Relaxed point defects in YBi15O24 (Pm)

Each is one defect in a periodic cell, named by the atoms that it adds and removes. Nearby atoms may have rearranged, and its site needn't be the most stable one. Unless it was free, the lattice is the bulk crystal's, which may come from another functional.

One O vacancy (Bi30O47Y2, charge +2), loosely relaxed in r2SCAN:
79
Lattice="7.8557 -7.6795 -0.0166 7.8557 7.6795 -0.0166 -0.1985 0 11.3082" pbc="T T T"
Y 7.822 0 0.039
Bi 11.998 0.079 0.019
Bi 8.234 -3.936 0.133
Bi 4.139 -0.138 0.125
Bi 8.302 4.035 0.179
Bi 4.171 -3.851 0.288
Bi 11.859 -3.652 0.411
O 5.965 -0.015 1.11
O 13.786 0.009 1.07
O 11.449 -1.686 1.297
O 3.605 1.605 1.339
O 8.557 6.119 1.344
O 8.415 -6.082 1.425
O 11.379 1.592 1.359
O 3.72 -1.664 1.508
O 8.377 -1.539 1.593
O 8.321 1.498 1.619
O 9.993 -3.829 2.015
O 9.911 3.841 2.04
Bi 6.24 -1.856 2.839
Bi 6.125 -5.774 2.928
Bi 2.117 1.896 2.892
Bi 6.239 1.872 2.85
Bi 6.098 5.811 2.91
Bi 2.092 -1.933 2.967
Bi 9.92 -1.943 3.01
Bi 9.887 1.941 2.985
O 14.031 0.007 3.846
O 6.297 0.002 3.853
O 7.788 5.434 4.231
O 7.726 -5.365 4.303
O 12.466 -2.3 4.348
O 7.851 -2.204 4.319
O 4.583 2.179 4.344
O 7.794 2.352 4.31
O 4.729 -2.26 4.437
O 12.445 2.238 4.405
O 10.059 -3.845 4.831
O 10.106 3.94 4.842
Bi 4.29 -0.049 5.644
Bi 8.065 -0.041 5.649
Bi 0.141 0.082 5.631
Bi 12.068 -0.013 5.731
Bi 4.157 -3.825 5.802
Bi 8.195 -3.767 5.847
Bi 4.107 3.693 5.777
Bi 8.215 3.985 5.783
O 13.995 0.003 6.646
O 6.18 0.083 6.653
O 8.62 6.1 6.949
O 8.55 -1.639 7.045
O 3.606 1.584 7.003
O 8.358 -6.11 7.2
O 11.65 1.518 7.248
O 3.886 -1.528 7.265
O 11.732 -1.53 7.287
O 8.427 1.39 7.376
O 9.979 -3.85 7.667
O 10.013 3.833 7.707
Bi 6.558 1.773 8.377
Bi 6.024 -5.839 8.496
Bi 2.114 1.907 8.519
Bi 5.967 5.765 8.513
Bi 10.063 -1.977 8.635
Bi 2.184 -1.906 8.554
Bi 6.065 -1.882 8.66
Bi 10.162 2.026 8.785
O 13.767 -0.029 9.482
O 6.055 0.058 9.503
O 12.297 -2.627 9.86
O 7.66 -5.619 10.012
O 12.319 2.336 10.005
O 7.67 5.637 10.008
O 7.728 -2.069 10.085
O 7.81 2.06 10.092
O 4.599 -2.253 10.195
O 9.949 -3.893 10.514
O 9.998 3.947 10.52
Y 15.411 0.022 11.251

One Y vacancy (Bi30O48Y, charge -3), loosely relaxed in r2SCAN:
79
Lattice="7.8557 -7.6795 -0.0166 7.8557 7.6795 -0.0166 -0.1985 0 11.3082" pbc="T T T"
Y 7.784 0.005 0.043
Bi 8.327 -3.636 0.138
Bi 4.123 -0.004 0.099
Bi 8.319 3.654 0.123
Bi 4.244 -3.964 0.288
Bi 4.249 3.944 0.29
O 5.938 0 1.131
O 11.473 -1.547 1.234
O 13.931 0.013 1.218
O 11.409 1.534 1.199
O 3.638 -1.569 1.517
O 8.461 -1.583 1.468
O 3.628 1.588 1.485
O 8.403 1.602 1.502
O 8.333 -5.763 1.683
O 8.335 5.769 1.669
O 10.19 -3.776 2.068
O 10.186 3.781 2.067
Bi 6.369 -5.851 2.66
Bi 6.368 5.869 2.655
Bi 6.002 -1.877 2.923
Bi 10.133 -1.849 2.867
Bi 6.029 1.881 2.915
Bi 10.109 1.855 2.864
Bi 2.151 -2.01 3.028
Bi 2.166 2.01 3.022
O 14.249 0.006 3.78
O 6.031 0.003 3.887
O 12.25 -2.226 4.191
O 12.242 2.227 4.19
O 4.405 -2.319 4.308
O 4.413 2.333 4.297
O 7.594 -5.42 4.484
O 7.501 -2.258 4.463
O 7.513 2.263 4.458
O 7.592 5.425 4.478
O 9.955 -3.787 4.878
O 9.952 3.794 4.879
Bi 12.128 0.002 5.534
Bi 0.172 0.003 5.602
Bi 7.932 -0.001 5.626
Bi 4.054 -3.997 5.721
Bi 4.061 3.987 5.713
Bi 8.089 -3.807 5.874
Bi 8.085 3.822 5.876
Bi 4.129 -0.004 5.988
O 13.995 0.004 6.536
O 6.118 -0.004 6.725
O 11.574 -1.528 7.03
O 11.555 1.541 7.008
O 8.501 -1.562 7.095
O 8.487 1.559 7.104
O 8.457 -6.157 7.2
O 8.465 6.14 7.173
O 3.842 -1.537 7.457
O 3.843 1.534 7.455
O 10.068 -3.821 7.708
O 10.066 3.82 7.706
Bi 6.19 -5.82 8.49
Bi 10.034 -1.89 8.549
Bi 10.026 1.89 8.547
Bi 6.168 5.817 8.484
Bi 6.013 -1.906 8.646
Bi 6.014 1.898 8.634
Bi 1.991 -2.036 8.764
Bi 1.996 2.04 8.774
O 14.187 -0.004 9.444
O 5.957 -0.001 9.545
O 7.788 -4.884 9.592
O 7.779 4.88 9.576
O 12.535 -2.286 10.049
O 7.841 -1.896 10.02
O 7.851 1.897 10.019
O 12.537 2.278 10.052
O 4.689 -2.313 10.27
O 4.69 2.308 10.26
O 10.063 -3.766 10.541
O 10.06 3.78 10.536
Bi 12.139 -0.002 11.202

One Bi vacancy (Bi29O48Y2, charge -3), loosely relaxed in r2SCAN:
79
Lattice="7.8557 -7.6795 -0.0166 7.8557 7.6795 -0.0166 -0.1985 0 11.3082" pbc="T T T"
Y 15.599 -0.096 -0.02
Y 7.758 0.153 0.012
Bi 8.362 3.911 0.148
Bi 4.254 -3.85 0.236
Bi 3.915 3.813 0.313
O 13.727 -0.037 1.069
O 5.881 0.084 1.091
O 11.284 1.554 1.237
O 3.566 -1.596 1.323
O 11.306 -1.628 1.347
O 3.351 1.59 1.283
O 8.385 5.957 1.447
O 8.249 1.778 1.536
O 8.217 -6.472 1.759
O 8.282 -1.152 1.761
O 9.729 -3.838 2.02
O 10.009 3.838 2.02
Bi 6.223 -5.87 2.773
Bi 6.256 -1.807 2.753
Bi 2.16 -1.923 2.913
Bi 6.158 1.91 2.926
Bi 9.957 1.912 2.885
Bi 1.97 1.958 2.944
Bi 6.133 5.761 2.935
Bi 9.844 -1.965 2.957
O 14.004 -0.02 3.834
O 6.17 0.007 3.85
O 4.503 -2.303 4.174
O 12.312 2.224 4.196
O 7.676 -5.385 4.315
O 7.709 -2.314 4.289
O 7.717 5.369 4.326
O 12.484 -2.303 4.443
O 7.695 2.297 4.373
O 4.601 2.233 4.484
O 10.054 3.845 4.823
O 10.021 -3.852 4.892
Bi 4.182 -3.858 5.592
Bi 0.228 0.034 5.631
Bi 8.092 -0.003 5.631
Bi 12.152 -0.102 5.801
Bi 4.311 0.092 5.814
Bi 8.163 -3.838 5.906
Bi 4.044 3.806 5.876
Bi 8.23 3.854 5.868
O 6.255 0.037 6.7
O 14.103 -0.02 6.673
O 8.593 -6.064 6.999
O 8.599 -1.607 7.006
O 8.726 1.586 6.994
O 8.751 6.111 6.963
O 11.833 -1.6 7.328
O 4.001 -1.518 7.316
O 11.818 1.49 7.29
O 3.958 1.587 7.326
O 9.821 -3.842 7.656
O 10.115 3.842 7.683
Bi 6.117 -5.871 8.565
Bi 2.267 -1.926 8.597
Bi 6.153 -1.81 8.597
Bi 10.11 1.946 8.61
Bi 5.996 1.968 8.642
Bi 5.979 5.711 8.639
Bi 9.898 -2.011 8.783
Bi 2.032 2.013 8.807
O 13.691 -0.061 9.494
O 5.849 0.065 9.521
O 7.929 -6.101 9.835
O 7.961 -1.532 9.853
O 7.818 2.044 9.974
O 7.819 5.671 9.963
O 12.509 2.318 10.074
O 10.026 -3.838 10.215
O 4.721 -2.303 10.159
O 12.578 -2.333 10.288
O 4.686 2.308 10.273
O 10.067 3.883 10.483
Bi 11.758 -0.096 11.28
Bi 3.923 0.034 11.284

One Bi vacancy (Bi29O48Y2, charge -2, atomic moments summing to 0.9 μB), loosely relaxed in r2SCAN:
79
Lattice="7.8557 -7.6795 -0.0166 7.8557 7.6795 -0.0166 -0.1985 0 11.3082" pbc="T T T"
Y 7.767 0.19 0.013
Y 7.741 7.558 -0.004
Bi 8.35 3.925 0.15
Bi 4.236 -3.843 0.244
Bi 11.627 -3.86 0.264
O 13.725 -0.081 1.082
O 5.888 0.114 1.102
O 11.368 -1.816 1.317
O 11.259 1.454 1.262
O 3.447 1.768 1.301
O 3.578 -1.525 1.354
O 8.396 5.946 1.458
O 8.231 1.803 1.558
O 8.243 -6.478 1.705
O 8.322 -1.125 1.71
O 9.688 -3.834 2.002
O 10.053 3.832 2.004
Bi 6.212 -5.903 2.746
Bi 6.239 -1.786 2.712
Bi 2.174 -1.933 2.919
Bi 9.943 1.907 2.884
Bi 9.757 -5.696 2.959
Bi 9.777 -1.979 2.983
Bi 6.159 1.92 2.95
Bi 6.168 5.731 2.964
O 14.043 -0.036 3.839
O 6.184 0.003 3.854
O 7.755 -5.37 4.211
O 4.568 -2.342 4.165
O 7.792 -2.336 4.171
O 12.386 2.192 4.236
O 7.762 5.373 4.34
O 7.699 2.295 4.398
O 12.545 -2.302 4.508
O 4.64 2.21 4.562
O 10.084 3.828 4.819
O 10.033 -3.851 4.864
Bi 4.213 -3.873 5.591
Bi 0.23 -0.008 5.624
Bi 8.085 0.054 5.621
Bi 12.169 -0.133 5.798
Bi 4.324 0.132 5.832
Bi 8.16 -3.83 5.874
Bi 4.037 3.807 5.906
Bi 8.271 3.851 5.891
O 14.115 -0.056 6.696
O 6.267 0.079 6.734
O 8.581 -6.043 6.936
O 8.602 -1.619 6.929
O 8.754 1.605 6.989
O 8.787 6.104 6.96
O 11.85 -1.604 7.345
O 11.829 1.456 7.322
O 4.027 -1.486 7.372
O 3.963 1.59 7.356
O 9.76 -3.839 7.627
O 10.155 3.847 7.693
Bi 6.049 -5.897 8.556
Bi 2.272 -1.924 8.615
Bi 6.086 -1.777 8.596
Bi 10.119 1.951 8.625
Bi 5.952 5.7 8.638
Bi 9.835 -1.979 8.732
Bi 5.975 1.988 8.66
Bi 1.96 1.993 8.761
O 13.612 -0.082 9.515
O 5.768 0.092 9.55
O 7.9 -6.168 9.784
O 7.948 -1.437 9.79
O 7.8 2.057 9.978
O 7.799 5.671 9.969
O 12.474 2.303 10.092
O 9.925 -3.835 10.171
O 4.702 -2.266 10.203
O 12.571 -2.367 10.336
O 4.69 2.337 10.351
O 10.056 3.892 10.481
Bi 11.78 -0.155 11.257
Bi 3.948 0.086 11.271

One interstitial O atom (Bi30O49Y2, charge -2), loosely relaxed in r2SCAN:
81
Lattice="7.8557 -7.6795 -0.0166 7.8557 7.6795 -0.0166 -0.1985 0 11.3082" pbc="T T T"
Bi 12.11 0.012 0.021
Bi 4.152 -0.003 0.115
Bi 4.191 -3.986 0.167
Bi 8.27 -3.616 0.196
Bi 8.266 3.604 0.186
Bi 4.197 3.995 0.151
O 13.921 0.007 1.031
O 8.725 -1.546 1.221
O 6.14 -0.006 1.229
O 8.719 1.544 1.217
O 11.657 -1.606 1.444
O 11.649 1.609 1.453
O 8.419 -6.154 1.602
O 3.742 -1.545 1.626
O 3.75 1.532 1.635
O 8.413 6.166 1.608
O 10.003 -3.837 2.041
O 9.986 3.837 2.042
Bi 6.305 -5.818 2.789
Bi 5.883 1.845 2.848
Bi 6.308 5.826 2.784
Bi 10.046 -1.902 2.87
Bi 5.89 -1.85 2.859
Bi 10.024 1.903 2.875
Bi 2.096 -1.967 3.052
Bi 2.101 1.968 3.054
O 14.148 0.003 3.788
O 5.915 0.001 3.899
O 7.676 -2.231 4.228
O 7.692 2.236 4.204
O 7.8 -5.375 4.326
O 12.497 -2.242 4.313
O 12.515 2.248 4.332
O 7.795 5.377 4.326
O 4.494 -2.295 4.43
O 4.495 2.303 4.42
O 10.041 -3.707 4.823
O 10.044 3.707 4.823
Bi 7.876 -0.011 5.548
Bi 12.124 0.009 5.465
Bi 4.062 -3.983 5.833
Bi 8.139 -3.695 5.77
Bi 0.171 0.006 5.813
Bi 4.091 -0.008 5.794
Bi 8.135 3.687 5.757
Bi 4.066 3.992 5.821
O 6.041 -0.009 6.646
O 13.922 0.004 6.582
O 11.513 -1.531 6.947
O 8.404 -1.555 7.02
O 11.507 1.533 6.955
O 8.395 1.554 7.013
O 8.31 -6.163 7.332
O 3.751 -1.502 7.339
O 3.757 1.483 7.348
O 8.31 6.186 7.345
O 9.971 -3.762 7.595
O 9.955 3.763 7.596
Bi 9.984 1.876 8.448
Bi 6.239 -5.787 8.543
Bi 5.893 -1.891 8.508
Bi 10.007 -1.877 8.452
Bi 5.887 1.88 8.5
Bi 6.247 5.794 8.533
Bi 2.103 -2.005 8.823
Bi 2.106 2.003 8.82
O 14.11 0.002 9.448
O 5.969 -0.004 9.452
O 4.43 -2.355 10.028
O 12.356 -2.219 9.967
O 7.577 -2.074 10.01
O 7.584 2.065 10
O 12.374 2.217 9.995
O 4.433 2.352 10.026
O 7.679 -5.404 10.073
O 7.676 5.404 10.072
O 1.906 -0.001 10.214
O 9.95 -3.66 10.516
O 9.95 3.655 10.517
Y 7.595 -0.007 11.222
Y -0.002 0.003 11.295

One interstitial O atom (Bi30O49Y2, charge -1, atomic moments summing to 0.9 μB), loosely relaxed in r2SCAN:
81
Lattice="7.8557 -7.6795 -0.0166 7.8557 7.6795 -0.0166 -0.1985 0 11.3082" pbc="T T T"
Bi 12.129 0.018 0.007
Bi 4.182 -3.99 0.176
Bi 8.27 -3.618 0.208
Bi 4.19 -0.008 0.156
Bi 8.265 3.609 0.197
Bi 4.189 3.999 0.155
O 13.944 0.009 1.018
O 8.723 -1.55 1.221
O 6.12 -0.009 1.198
O 8.712 1.548 1.219
O 11.668 -1.61 1.427
O 11.656 1.611 1.443
O 8.455 -6.152 1.565
O 3.764 -1.552 1.645
O 8.45 6.17 1.571
O 3.773 1.537 1.65
O 10.016 -3.834 2.036
O 9.995 3.835 2.039
Bi 6.299 -5.817 2.796
Bi 6.303 5.831 2.782
Bi 5.899 -1.863 2.892
Bi 10.06 -1.898 2.863
Bi 5.896 1.856 2.876
Bi 10.027 1.901 2.872
Bi 2.1 -1.967 3.046
Bi 2.108 1.968 3.044
O 14.153 0.003 3.788
O 5.935 0.001 3.898
O 7.684 -2.232 4.243
O 7.707 2.24 4.207
O 7.8 -5.387 4.329
O 12.498 -2.253 4.291
O 12.519 2.257 4.324
O 7.795 5.392 4.324
O 4.508 -2.272 4.47
O 4.513 2.283 4.455
O 10.048 -3.704 4.83
O 10.048 3.708 4.829
Bi 12.128 0.013 5.475
Bi 7.869 -0.015 5.582
Bi 8.133 3.699 5.746
Bi 4.064 -3.987 5.838
Bi 8.141 -3.706 5.763
Bi 0.183 0.004 5.81
Bi 4.077 -0.016 5.789
Bi 4.076 3.997 5.815
O 13.934 0.01 6.589
O 6.017 -0.013 6.666
O 11.491 -1.536 6.939
O 11.476 1.536 6.946
O 8.367 1.566 7.045
O 8.391 -1.566 7.053
O 8.332 -6.158 7.342
O 8.326 6.177 7.346
O 3.715 -1.506 7.351
O 3.715 1.476 7.365
O 9.978 -3.784 7.625
O 9.957 3.778 7.618
Bi 6.252 -5.787 8.546
Bi 5.875 -1.889 8.526
Bi 10.008 -1.878 8.464
Bi 5.865 1.872 8.51
Bi 9.97 1.875 8.456
Bi 6.259 5.795 8.534
Bi 2.103 -2.011 8.818
Bi 2.108 2.008 8.816
O 5.933 -0.004 9.479
O 14.115 0.002 9.455
O 7.731 -5.401 10.045
O 4.359 -2.341 10.012
O 12.37 -2.229 9.965
O 7.544 -2.078 10.027
O 1.878 0.019 9.952
O 7.545 2.071 10.014
O 12.405 2.223 10.01
O 4.343 2.338 9.995
O 7.715 5.408 10.054
O 9.943 -3.669 10.513
O 9.945 3.652 10.514
Y 7.602 -0.007 11.217
Y -0.005 0.006 11.286

One interstitial Y atom (Bi30O48Y3, charge +3), loosely relaxed in r2SCAN:
81
Lattice="7.8557 -7.6795 -0.0166 7.8557 7.6795 -0.0166 -0.1985 0 11.3082" pbc="T T T"
Bi 11.806 0.095 -0.012
Y 15.494 0.127 -0.016
Bi 8.203 -3.838 0.144
Y 7.815 -0.161 0.158
Bi 3.959 0.087 0.217
Bi 4.025 -3.656 0.331
Bi 8.273 4.352 0.258
Bi 4.028 3.795 0.44
O 13.675 0.051 1.138
O 11.258 1.768 1.145
O 11.174 -1.535 1.184
O 5.814 -0.009 1.183
O 8.424 6.148 1.412
O 8.303 -6.121 1.58
O 8.18 -1.793 1.56
O 3.609 -1.655 1.588
O 8.202 1.444 1.61
O 3.639 1.771 1.61
O 9.915 -3.847 1.985
O 9.794 3.913 2.027
Bi 5.976 -1.866 2.773
Bi 6.136 1.867 2.804
Bi 6.113 5.865 2.817
Bi 6.167 -5.779 2.892
Bi 9.932 -1.955 2.9
Bi 9.828 1.966 2.873
Bi 1.971 1.977 3.064
Bi 2.147 -1.952 3.161
O 6.18 -0.017 3.824
O 14.007 0.007 3.876
O 12.202 -2.35 3.968
O 4.304 -2.206 4.242
O 7.795 2.245 4.242
O 7.718 -5.349 4.323
O 7.51 -2.224 4.41
O 12.431 2.223 4.425
O 7.56 5.349 4.363
O 4.666 2.179 4.526
O 10.007 -3.801 4.758
O 10.008 3.88 4.785
Bi 8.052 -0.145 5.188
Bi 0.18 -0.021 5.573
Bi 12.111 0.185 5.648
Bi 4.115 3.939 5.619
Bi 4.067 -3.759 5.756
Bi 4.463 0.1 5.832
Bi 8.142 3.787 5.813
Bi 8.216 -3.684 5.899
O 6.455 0.015 6.598
O 14.041 0.081 6.581
O 8.816 -1.647 6.758
O 8.403 6.028 6.975
O 8.51 -6.316 7.224
O 11.924 -1.524 7.19
O 11.895 1.655 7.205
O 3.874 -1.529 7.283
O 8.835 1.391 7.278
O 4.096 1.491 7.517
O 10.116 -3.993 7.639
O 10.027 3.95 7.576
Bi 6.321 -5.827 8.289
Y 8.022 -0.34 8.339
Bi 6.123 5.939 8.383
Bi 2.081 -1.825 8.508
Bi 10.335 2.093 8.638
Bi 10.547 -2.195 8.713
Bi 5.589 -2.469 8.839
Bi 2.065 1.903 8.777
Bi 5.668 2.141 8.762
O 13.742 0.124 9.42
O 6.304 0.308 9.541
O 4.98 -4.399 9.68
O 12.416 -2.772 9.694
O 7.857 -5.666 9.953
O 7.475 -2.172 9.998
O 9.269 0.227 10.03
O 7.704 5.867 10.046
O 4.31 -1.87 10.328
O 4.383 2.134 10.394
O 9.933 -3.884 10.521
O 9.895 4.128 10.496

One interstitial Bi atom (Bi31O48Y2, charge +5), loosely relaxed in r2SCAN:
81
Lattice="7.8557 -7.6795 -0.0166 7.8557 7.6795 -0.0166 -0.1985 0 11.3082" pbc="T T T"
Bi 4.331 -3.737 0.098
Bi 8.399 -3.428 0.127
Bi 11.894 -0.269 0.233
Bi 4.225 3.77 0.206
Bi 8.504 3.488 0.256
Bi 1.739 -0.196 0.906
O 6.085 -0.054 1.005
O 3.299 -1.586 1.116
O 13.804 -0.1 1.07
O 8.914 -1.473 1.16
O 3.242 1.255 1.178
O 8.602 1.634 1.319
O 8.332 -6.227 1.475
O 11.772 -1.868 1.615
O 11.59 1.231 1.814
O 8.422 6.174 1.944
O 9.876 -3.847 2.038
O 10.006 3.719 2.124
Bi 13.702 1.763 2.82
Bi 6.198 5.77 2.842
Bi 6.097 -1.918 2.891
Bi 10.051 -1.959 2.967
Bi 5.957 1.829 2.984
Bi 9.967 1.823 3.062
Bi 9.715 -5.568 3.221
Bi 10.053 5.426 3.37
O 5.982 -0.071 3.9
O 13.935 -0.06 3.872
O 4.511 -2.665 4.111
O 7.69 -5.261 4.163
O 7.763 -2.223 4.199
O 4.311 2.198 4.296
O 12.502 -2.329 4.432
O 12.243 2.019 4.412
O 7.457 2.264 4.436
O 7.847 5.358 4.394
O 9.991 -3.838 4.816
O 9.984 3.686 4.907
Bi 12.119 -0.17 5.542
Bi 7.986 0.051 5.609
Bi 0.174 -0.098 5.651
Bi 8.075 -3.788 5.768
Bi 4.179 0.035 5.801
Bi 4.041 3.753 5.829
Bi 4.061 -4.015 5.855
Bi 8.087 3.824 5.937
O 13.985 -0.116 6.587
O 6.137 -0.031 6.674
O 8.298 -6.084 7.034
O 8.466 -1.531 7.082
O 11.687 1.49 7.13
O 8.427 1.569 7.127
O 8.592 6.077 7.092
O 3.914 -1.685 7.172
O 11.878 -1.673 7.301
O 3.889 1.503 7.293
O 9.921 -3.823 7.565
O 10.056 3.752 7.63
Bi 5.928 -5.778 8.118
Bi 6.243 -1.882 8.366
Bi 13.699 -1.816 8.425
Bi 6.087 1.894 8.42
Bi 2.308 -1.99 8.548
Bi 9.974 -1.978 8.586
Bi 9.981 1.862 8.58
Bi 9.671 -5.668 8.655
O 13.701 0.097 9.245
O 6.16 -0.002 9.375
O 7.725 -5.023 9.563
O 7.901 -1.914 9.9
O 7.875 2.057 9.932
O 4.716 -2.281 9.981
O 12.532 -2.289 10.219
O 4.825 2.203 10.184
O 12.873 2.329 10.231
O 0.807 -0.175 10.323
O 10.05 -3.719 10.428
O 10.117 3.622 10.447
Y 6.875 -6.574 10.948
Bi 4.344 0.043 10.917
Y 7.715 0.06 11.184

One interstitial Bi atom (Bi31O48Y2, charge +3), loosely relaxed in r2SCAN:
81
Lattice="7.8557 -7.6795 -0.0166 7.8557 7.6795 -0.0166 -0.1985 0 11.3082" pbc="T T T"
Y 7.822 -7.614 0
Y 7.844 0.032 0.034
Bi 4.161 0.129 0.035
Bi 8.437 -3.698 0.081
Bi 12.021 -0.304 0.076
Bi 4.208 -3.933 0.215
Bi 8.363 4.153 0.212
Bi 4.134 3.685 0.994
O 13.827 -0.025 1.074
O 5.958 0.08 1.093
O 11.358 1.527 1.18
O 8.647 -1.629 1.274
O 8.611 6.05 1.3
O 3.78 -1.578 1.419
O 3.408 1.543 1.463
O 8.276 -6.199 1.634
O 11.627 -1.595 1.741
O 8.269 1.425 1.753
O 10.016 3.822 1.961
O 9.95 -3.88 2.171
Bi 6.148 -5.848 2.711
Bi 5.997 -1.847 2.707
Bi 6.307 1.836 2.839
Bi 2.29 -1.943 2.914
Bi 10.12 1.895 2.882
Bi 5.969 5.809 2.954
Bi 9.817 -1.933 3.054
Bi 1.944 1.875 3.109
O 6.163 -0.038 3.833
O 13.975 0.031 3.838
O 7.657 -2.363 4.098
O 4.411 -2.332 4.089
O 12.265 2.304 4.095
O 7.636 -5.42 4.24
O 4.475 2.235 4.322
O 12.305 -2.24 4.392
O 7.617 2.25 4.54
O 7.558 5.458 4.53
O 10.01 3.89 4.788
O 9.922 -3.848 4.927
Bi 0.06 -0.042 5.501
Bi 7.948 0.083 5.491
Bi 4.114 -3.895 5.614
Bi 7.952 -3.812 5.701
Bi 4.191 0.144 5.678
Bi 11.986 -0.112 5.766
Bi 4.024 3.733 5.763
Bi 8.195 3.883 5.835
O 13.955 -0.137 6.603
O 6.123 0.214 6.602
O 8.243 -1.669 6.896
O 8.177 -5.989 6.976
O 3.48 1.674 7.019
O 3.948 -1.465 7.226
O 11.804 1.596 7.16
O 11.456 -1.57 7.254
O 8.523 1.275 7.293
O 8.478 6.398 7.294
O 10.088 3.865 7.684
O 9.842 -3.813 8.049
Bi 6.614 5.986 8.333
Bi 9.608 -1.693 8.439
Bi 6.694 1.7 8.416
Bi 6.025 -5.752 8.493
Bi 5.954 -1.905 8.45
Bi 1.766 1.746 8.453
Bi 2.429 -1.976 8.748
Bi 10.268 2.024 8.757
Bi 4.181 3.878 9.207
O 13.996 0.036 9.42
O 6.093 -0.043 9.456
O 4.481 -2.404 9.942
O 7.736 -2.144 9.936
O 7.829 -5.568 9.979
O 8.077 1.824 10.023
O 12.331 2.285 9.962
O 7.983 5.765 9.992
O 10.031 3.914 10.479
O 12.788 -2.463 10.632
O 4.718 2.345 10.569
O 10.316 -3.69 10.737

One interstitial Bi atom (Bi31O48Y2, charge +4, atomic moments summing to 0.8 μB), loosely relaxed in r2SCAN:
81
Lattice="7.8557 -7.6795 -0.0166 7.8557 7.6795 -0.0166 -0.1985 0 11.3082" pbc="T T T"
Bi 4.331 -3.714 0.13
Bi 8.374 -3.423 0.129
Bi 11.915 -0.318 0.21
Bi 4.181 3.699 0.248
Bi 8.507 3.501 0.284
Bi 1.745 -0.217 0.965
O 6.111 -0.011 1.023
O 13.826 -0.136 1.05
O 3.353 1.433 1.141
O 3.46 -1.633 1.186
O 8.907 -1.459 1.154
O 8.622 1.627 1.324
O 8.254 -6.143 1.486
O 11.76 -1.887 1.616
O 11.599 1.153 1.831
O 8.382 5.918 1.806
O 9.849 -3.823 2.032
O 10.09 3.676 2.105
Bi 13.722 1.754 2.796
Bi 6.224 5.751 2.82
Bi 6.064 -1.9 2.874
Bi 10.041 -1.94 2.958
Bi 5.937 1.843 2.985
Bi 9.998 1.793 3.059
Bi 9.686 -5.564 3.184
Bi 10.065 5.412 3.317
O 13.959 -0.067 3.848
O 5.957 -0.06 3.894
O 4.493 -2.645 4.119
O 7.674 -5.26 4.166
O 7.736 -2.22 4.189
O 4.3 2.194 4.312
O 12.239 2.026 4.397
O 7.827 5.375 4.401
O 12.476 -2.321 4.451
O 7.431 2.275 4.456
O 9.974 -3.835 4.809
O 9.975 3.694 4.894
Bi 12.139 -0.192 5.534
Bi 0.182 -0.084 5.648
Bi 7.984 0.062 5.602
Bi 4.051 -4.029 5.84
Bi 8.065 -3.775 5.768
Bi 4.171 0.038 5.811
Bi 4.019 3.758 5.831
Bi 8.085 3.845 5.933
O 13.995 -0.128 6.577
O 6.138 -0.023 6.668
O 8.318 -6.076 7.023
O 8.494 -1.532 7.048
O 11.677 1.495 7.133
O 8.44 1.567 7.124
O 8.639 6.088 7.071
O 3.942 -1.667 7.215
O 11.87 -1.661 7.305
O 3.894 1.495 7.31
O 9.919 -3.824 7.574
O 10.058 3.765 7.64
Bi 5.882 -5.766 8.149
Bi 6.206 -1.876 8.379
Bi 13.675 -1.836 8.448
Bi 6.083 1.894 8.419
Bi 2.311 -1.976 8.568
Bi 9.96 -1.979 8.587
Bi 9.973 1.878 8.591
Bi 9.657 -5.675 8.667
O 13.681 0.087 9.241
O 6.148 0.005 9.381
O 7.717 -5.018 9.561
O 7.899 -1.904 9.892
O 7.883 2.063 9.924
O 4.723 -2.288 9.989
O 12.508 -2.305 10.214
O 4.83 2.212 10.178
O 12.874 2.324 10.213
O 0.83 -0.161 10.331
O 10.03 -3.733 10.442
O 10.115 3.669 10.465
Y 6.908 -6.599 10.936
Bi 4.328 0.081 10.975
Y 7.719 0.075 11.175

One interstitial Bi atom (Bi31O48Y2, charge +2, atomic moments summing to 0.7 μB), loosely relaxed in r2SCAN:
81
Lattice="7.8557 -7.6795 -0.0166 7.8557 7.6795 -0.0166 -0.1985 0 11.3082" pbc="T T T"
Y 7.815 -7.597 -0.003
Y 7.837 0.028 0.029
Bi 4.177 0.127 0.019
Bi 8.389 -3.677 0.126
Bi 12.032 -0.319 0.063
Bi 4.197 -3.937 0.215
Bi 8.357 4.176 0.185
Bi 4.073 3.673 0.97
O 13.825 -0.023 1.08
O 5.957 0.083 1.105
O 11.34 1.531 1.166
O 8.624 -1.621 1.298
O 8.621 6.061 1.277
O 3.789 -1.581 1.439
O 3.395 1.538 1.454
O 8.269 -6.211 1.647
O 11.611 -1.591 1.737
O 8.26 1.423 1.748
O 9.991 3.823 1.945
O 9.915 -3.881 2.176
Bi 6.156 -5.844 2.74
Bi 5.996 -1.855 2.73
Bi 6.287 1.838 2.829
Bi 2.278 -1.941 2.905
Bi 10.097 1.89 2.86
Bi 5.96 5.799 2.94
Bi 9.798 -1.943 3.083
Bi 1.929 1.877 3.126
O 6.153 -0.032 3.839
O 13.974 0.017 3.838
O 7.671 -2.369 4.12
O 4.421 -2.327 4.123
O 12.281 2.276 4.135
O 7.654 -5.42 4.262
O 4.468 2.228 4.319
O 12.314 -2.254 4.389
O 7.6 2.256 4.523
O 7.56 5.446 4.499
O 10.009 3.88 4.774
O 9.929 -3.853 4.901
Bi 0.076 -0.058 5.495
Bi 7.964 0.11 5.486
Bi 4.107 -3.909 5.629
Bi 4.2 0.136 5.692
Bi 7.995 -3.806 5.77
Bi 11.995 -0.109 5.766
Bi 4.029 3.727 5.763
Bi 8.195 3.886 5.841
O 13.977 -0.14 6.593
O 6.147 0.22 6.604
O 8.298 -1.62 6.895
O 8.228 -6.055 6.991
O 3.546 1.666 7.061
O 8.53 1.401 7.227
O 11.813 1.59 7.157
O 8.481 6.272 7.224
O 11.529 -1.559 7.291
O 3.982 -1.45 7.263
O 10.113 3.864 7.676
O 9.717 -3.815 7.873
Bi 6.574 6.001 8.317
Bi 6.657 1.696 8.412
Bi 6.033 -5.74 8.51
Bi 5.929 -1.906 8.471
Bi 9.64 -1.76 8.476
Bi 1.798 1.815 8.5
Bi 2.391 -1.974 8.742
Bi 10.244 2.008 8.731
Bi 4.29 3.886 9.174
O 13.958 0.054 9.446
O 6.044 -0.055 9.494
O 7.821 -5.559 9.977
O 4.479 -2.388 9.972
O 7.761 -2.129 9.95
O 8.093 1.787 9.999
O 12.338 2.301 9.958
O 7.999 5.799 9.97
O 10.02 3.929 10.458
O 12.819 -2.45 10.64
O 4.746 2.34 10.573
O 10.245 -3.715 10.724
